Relaxed structures: monolayer SnS2 on W(111)

The learned potential PET-MAD placed the sheet on the contact. DFT then relaxed the sheet and the contact's outer planes.

The sheet on a slab of the contact (S26Sn13W90), relaxed in r2SCAN+rVV10:
129
Lattice="-3.6552 12.662 0 -9.138 -9.4965 0 0 0 28.4226" pbc="T T F"
W -6.092 -6.331 7.11
W -3.046 -3.166 7.11
W -7.31 -2.11 7.11
W 0 0 7.11
W -4.264 1.055 7.11
W -8.529 2.11 7.11
W -1.218 4.221 7.11
W -5.483 5.276 7.11
W -2.437 8.441 7.11
W -7.92 -4.572 7.847
W -4.874 -1.407 7.847
W -9.138 -0.352 7.847
W -1.828 1.759 7.847
W -6.092 2.814 7.847
W -10.356 3.869 7.847
W -3.046 5.979 7.847
W -7.31 7.034 7.847
W -4.264 10.2 7.847
W -8.529 -7.034 8.568
W -5.483 -3.869 8.568
W -9.747 -2.814 8.568
W -2.437 -0.703 8.568
W -6.701 0.352 8.568
W -10.966 1.407 8.568
W -3.655 3.517 8.568
W -7.92 4.572 8.568
W -4.874 7.738 8.568
W -6.092 -6.331 9.637
W -3.046 -3.166 9.637
W -7.31 -2.11 9.637
W 0 0 9.637
W -4.264 1.055 9.637
W -8.529 2.11 9.637
W -1.218 4.221 9.637
W -5.483 5.276 9.637
W -2.437 8.441 9.637
W -7.92 -4.572 10.514
W -4.874 -1.407 10.514
W -9.138 -0.352 10.514
W -1.828 1.759 10.514
W -6.092 2.814 10.514
W -10.356 3.869 10.514
W -3.046 5.979 10.514
W -7.31 7.034 10.514
W -4.264 10.2 10.514
W -8.529 -7.034 11.467
W -5.483 -3.869 11.467
W -9.747 -2.814 11.467
W -2.437 -0.703 11.467
W -6.701 0.352 11.467
W -10.966 1.407 11.467
W -3.655 3.517 11.467
W -7.92 4.572 11.467
W -4.874 7.738 11.467
W -6.092 -6.331 12.409
W -3.046 -3.166 12.409
W -7.31 -2.11 12.409
W 0 0 12.409
W -4.264 1.055 12.409
W -8.529 2.11 12.409
W -1.218 4.221 12.409
W -5.483 5.276 12.409
W -2.437 8.441 12.409
W -7.92 -4.572 13.352
W -4.874 -1.407 13.352
W -9.138 -0.352 13.352
W -1.828 1.759 13.352
W -6.092 2.814 13.352
W -10.356 3.869 13.352
W -3.046 5.979 13.352
W -7.31 7.034 13.352
W -4.264 10.2 13.352
W -8.613 -6.975 14.123
W -9.779 -2.893 14.131
W -3.565 3.54 14.136
W -5.49 -3.826 14.226
W -7.929 4.628 14.218
W -4.86 7.766 14.211
W -2.415 -0.737 14.266
W -6.541 0.251 14.404
W -11.123 1.378 14.425
W -8.562 2.107 14.964
W -6.269 -6.313 15.13
W -10.365 -5.233 15.143
W -3.055 -3.156 15.055
W -4.104 1.13 15.091
W -2.444 8.277 15.143
W -9.144 -9.312 15.224
W -7.462 -2.237 15.19
W -5.343 5.232 15.221
S -8.555 -0.129 15.757
S -6.612 3.226 15.774
S -10.312 3.511 15.774
S -7.539 6.447 15.802
S -6.54 -4.122 16.334
S -8.599 -6.821 16.435
S -2.154 0.343 16.421
S -4.217 7.035 16.366
S -9.836 -2.981 16.461
S -3.492 3.779 16.452
S -11.622 0.583 16.629
S -5.484 0.222 16.743
S -3.224 -3.021 17.285
Sn -3.371 -0.798 18.678
Sn -12.335 2.631 18.942
Sn -5.271 2.564 19.084
Sn -7.257 -0.913 19.159
Sn -8.802 2.485 19.187
Sn -4.876 8.574 19.227
Sn -5.189 -4.154 19.288
Sn -1.388 2.68 19.283
Sn -6.855 5.511 19.436
Sn -6.826 -6.978 19.55
Sn -10.598 -0.932 19.566
Sn -8.722 -3.983 19.841
Sn -3.207 5.604 19.755
S -5.142 10.983 20.136
S -3.364 1.266 20.196
S -5.089 -1.78 20.254
S -6.995 1.252 20.509
S -10.708 1.448 20.554
S -8.814 -8.137 20.696
S -6.836 7.767 20.696
S -8.693 4.434 20.889
S -5.118 4.423 20.97
S -8.711 -1.782 21.143
S -6.81 -4.996 21.202
S -1.471 4.416 21.221
S -3.29 7.761 21.177
